Relaxed structures: Fm-3m KBr(110) on R-3c Al2O3(01-12)

3 cells of KBr(110) on 4 of Al2O3(01-12), with [1-10] along [2-1-10]; the film is strained by +4.2% and +2.6% in the plane and −1.9% along its normal. The learned potential PET-MAD placed the film on the substrate, for up to three pairs of terminations. DFT then relaxed up to 6 Å on each side of the interface, with the rest of the substrate held and the rest of the film rigid, and the same atoms of each slab alone.

The interface (80 Al, 24 Br, 24 K and 120 O atoms), relaxed in r2SCAN+rVV10:
248
Lattice="4.7491 0 0 0 20.4581 0 0 0 48" pbc="T T F"
O 3.141 1.017 7.019
O 3.983 3.575 7.021
O 3.141 6.132 7.019
O 3.983 8.689 7.021
O 3.141 11.246 7.019
O 3.983 13.803 7.021
O 3.141 16.361 7.019
O 3.983 18.918 7.021
Al 4.614 0.123 7.428
Al 2.51 2.68 7.428
Al 4.614 5.237 7.428
Al 2.51 7.795 7.428
Al 4.614 10.352 7.428
Al 2.51 12.909 7.428
Al 4.614 15.466 7.428
Al 2.51 18.024 7.428
O 0.93 1.597 7.934
O 1.445 4.154 7.934
O 0.93 6.712 7.934
O 1.445 9.268 7.934
O 0.93 11.826 7.934
O 1.445 14.383 7.934
O 0.93 16.941 7.934
O 1.445 19.497 7.934
Al 2.357 0.474 8.709
Al 0.019 3.032 8.71
Al 2.357 5.589 8.709
Al 0.019 8.146 8.71
Al 2.357 10.703 8.709
Al 0.019 13.261 8.71
Al 2.357 15.818 8.709
Al 0.019 18.375 8.71
O 3.11 2.291 9.158
O 4.014 4.849 9.159
O 3.11 7.406 9.158
O 4.014 9.964 9.159
O 3.11 12.521 9.158
O 4.014 15.078 9.159
O 3.11 17.635 9.158
O 4.014 20.193 9.159
O 1.638 0.562 10.435
O 0.736 3.118 10.435
O 1.638 5.676 10.435
O 0.736 8.232 10.435
O 1.638 10.791 10.435
O 0.736 13.347 10.435
O 1.638 15.905 10.435
O 0.736 18.461 10.435
Al 2.376 2.348 10.821
Al 4.748 4.905 10.822
Al 2.376 7.463 10.821
Al 4.748 10.02 10.822
Al 2.376 12.577 10.821
Al 4.748 15.134 10.822
Al 2.376 17.692 10.821
Al 4.748 20.249 10.822
O 3.829 1.233 11.529
O 3.295 3.791 11.529
O 3.829 6.348 11.529
O 3.295 8.905 11.529
O 3.829 11.462 11.529
O 3.295 14.02 11.529
O 3.829 16.577 11.529
O 3.295 19.134 11.529
Al 2.375 0.119 12.237
Al 0 2.676 12.237
Al 2.375 5.233 12.237
Al 0 7.79 12.237
Al 2.375 10.348 12.237
Al 0 12.905 12.237
Al 2.375 15.462 12.237
Al 0 18.019 12.237
O 1.647 1.909 12.592
O 0.727 4.466 12.592
O 1.647 7.023 12.592
O 0.727 9.58 12.592
O 1.647 12.138 12.592
O 0.727 14.695 12.592
O 1.647 17.252 12.592
O 0.727 19.809 12.592
O 3.102 0.206 13.937
O 4.022 2.763 13.937
O 3.102 5.32 13.937
O 4.022 7.878 13.937
O 3.102 10.435 13.937
O 4.022 12.992 13.937
O 3.102 15.549 13.937
O 4.022 18.107 13.937
Al 2.375 1.996 14.292
Al 0 4.553 14.292
Al 2.375 7.11 14.292
Al 0 9.668 14.292
Al 2.375 12.225 14.292
Al 0 14.782 14.292
Al 2.375 17.339 14.292
Al 0 19.897 14.292
O 0.92 0.881 15.001
O 1.454 3.438 15.001
O 0.92 5.995 15.001
O 1.454 8.553 15.001
O 0.92 11.11 15.001
O 1.454 13.667 15.001
O 0.92 16.225 15.001
O 1.454 18.782 15.001
Al 0 2.323 15.709
Al 2.375 4.881 15.709
Al 0 7.438 15.709
Al 2.375 9.995 15.709
Al 0 12.552 15.709
Al 2.375 15.11 15.709
Al 0 17.667 15.709
Al 2.375 20.224 15.709
O 3.102 1.556 16.064
O 4.022 4.114 16.064
O 3.102 6.671 16.064
O 4.022 9.228 16.064
O 3.102 11.785 16.064
O 4.022 14.343 16.064
O 3.102 16.9 16.064
O 4.022 19.457 16.064
O 0.727 2.411 17.409
O 1.647 4.968 17.409
O 0.727 7.525 17.409
O 1.647 10.082 17.409
O 0.727 12.64 17.409
O 1.647 15.197 17.409
O 0.727 17.754 17.409
O 1.647 20.311 17.409
Al 2.375 1.643 17.764
Al 0 4.201 17.764
Al 2.375 6.758 17.764
Al 0 9.315 17.764
Al 2.375 11.873 17.764
Al 0 14.43 17.764
Al 2.375 16.987 17.764
Al 0 19.544 17.764
O 3.291 18.428 18.448
O 3.835 0.528 18.46
O 3.305 3.086 18.463
O 3.837 5.643 18.464
O 3.302 8.197 18.468
O 3.826 10.757 18.452
O 3.284 13.314 18.457
O 3.817 15.869 18.46
Al 0.007 1.97 19.183
Al 2.388 4.528 19.177
Al 0.012 7.074 19.191
Al 2.381 9.639 19.163
Al 4.742 12.201 19.158
Al 2.359 14.752 19.178
Al 4.734 17.312 19.158
Al 2.371 19.869 19.159
O 1.657 1.206 19.556
O 0.756 3.756 19.568
O 1.664 6.313 19.578
O 0.746 8.872 19.563
O 1.628 11.424 19.558
O 0.706 13.991 19.559
O 1.615 16.544 19.556
O 0.73 19.091 19.554
O 3.155 4.574 20.837
O 3.129 9.709 20.829
O 3.983 12.243 20.808
O 3.966 17.371 20.819
O 3.109 19.905 20.812
O 4.055 2.038 20.866
O 4.059 7.148 20.878
O 3.046 14.827 20.861
Al 2.394 1.305 21.273
Al 0.061 3.808 21.299
Al 2.412 6.405 21.306
Al 0.037 8.918 21.279
Al 2.338 11.535 21.266
Al 4.695 14.105 21.276
Al 2.305 16.579 21.278
Al 0.001 19.194 21.26
O 0.931 0.146 21.981
O 1.484 7.852 22.049
O 1.407 12.939 22.017
O 0.867 15.529 22.044
O 1.478 2.728 22.078
O 0.973 5.261 22.081
O 0.941 10.392 22.075
O 1.402 18.054 22.073
Al 2.557 4.199 22.532
Al 2.536 9.31 22.513
Al 4.608 11.913 22.502
Al 4.543 16.977 22.5
Al 2.473 19.569 22.525
Al 4.667 1.575 22.69
Al 4.699 6.755 22.734
Al 2.408 14.4 22.748
O 3.128 0.743 22.912
O 3.946 13.535 22.92
O 4.01 3.294 23.039
O 3.185 5.85 22.982
O 4.008 8.463 22.995
O 3.167 10.973 23.012
O 3.083 16.114 23.006
O 3.924 18.632 22.998
K 0.339 10.024 25.045
K 1.725 17.405 25.03
Br 0.798 0.686 25.117
Br 1.428 14.131 25.102
Br 0.879 6.897 25.21
K 0.605 3.803 25.289
K 3.256 0.368 27.332
Br 3.058 10.449 27.341
K 3.635 13.934 27.273
Br 3.719 17.421 27.325
K 3.255 7.061 27.429
Br 3.167 3.746 27.485
Br 0.947 0.297 29.69
K 0.947 3.707 29.69
Br 0.947 7.117 29.69
K 0.947 10.526 29.69
Br 0.947 13.936 29.69
K 0.947 17.346 29.69
K 3.321 0.297 31.96
Br 3.321 3.707 31.96
K 3.321 7.117 31.96
Br 3.321 10.526 31.96
K 3.321 13.936 31.96
Br 3.321 17.346 31.96
Br 0.947 0.297 34.229
K 0.947 3.707 34.229
Br 0.947 7.117 34.229
K 0.947 10.526 34.229
Br 0.947 13.936 34.229
K 0.947 17.346 34.229
K 3.321 0.297 36.499
Br 3.321 3.707 36.499
K 3.321 7.117 36.499
Br 3.321 10.526 36.499
K 3.321 13.936 36.499
Br 3.321 17.346 36.499
Br 0.945 0.298 38.793
K 0.951 3.71 38.824
Br 0.945 7.117 38.793
K 0.951 10.529 38.824
Br 0.945 13.936 38.793
K 0.951 17.348 38.824
K 3.318 0.294 40.926
K 3.318 7.114 40.926
K 3.318 13.933 40.926
Br 3.329 3.704 40.992
Br 3.329 10.524 40.992
Br 3.329 17.343 40.992

The strained slab of Fm-3m KBr(110) alone (24 Br and 24 K atoms), relaxed in r2SCAN+rVV10:
48
Lattice="4.7491 0 0 0 20.4581 0 0 0 30.24" pbc="T T F"
Br 0.962 0.29 7.225
Br 0.958 7.111 7.218
Br 0.961 13.935 7.218
K 0.958 3.7 7.29
K 0.945 10.524 7.285
K 0.954 17.339 7.287
K 3.334 0.293 9.398
Br 3.33 3.702 9.431
K 3.329 7.113 9.389
Br 3.321 10.527 9.428
K 3.334 13.94 9.393
Br 3.327 17.344 9.431
Br 0.952 0.297 11.72
K 0.952 3.707 11.72
Br 0.952 7.116 11.72
K 0.952 10.526 11.72
Br 0.952 13.936 11.72
K 0.952 17.346 11.72
K 3.327 0.297 13.989
Br 3.327 3.707 13.989
K 3.327 7.116 13.989
Br 3.327 10.526 13.989
K 3.327 13.936 13.989
Br 3.327 17.346 13.989
Br 0.952 0.297 16.259
K 0.952 3.707 16.259
Br 0.952 7.116 16.259
K 0.952 10.526 16.259
Br 0.952 13.936 16.259
K 0.952 17.346 16.259
K 3.327 0.297 18.529
Br 3.327 3.707 18.529
K 3.327 7.116 18.529
Br 3.327 10.526 18.529
K 3.327 13.936 18.529
Br 3.327 17.346 18.529
Br 0.951 0.297 20.822
Br 0.951 7.117 20.822
Br 0.951 13.936 20.822
K 0.957 3.709 20.854
K 0.957 10.529 20.854
K 0.957 17.348 20.854
K 3.324 0.294 22.956
Br 3.335 3.704 23.022
K 3.324 7.114 22.956
Br 3.335 10.523 23.022
K 3.324 13.933 22.956
Br 3.335 17.343 23.022
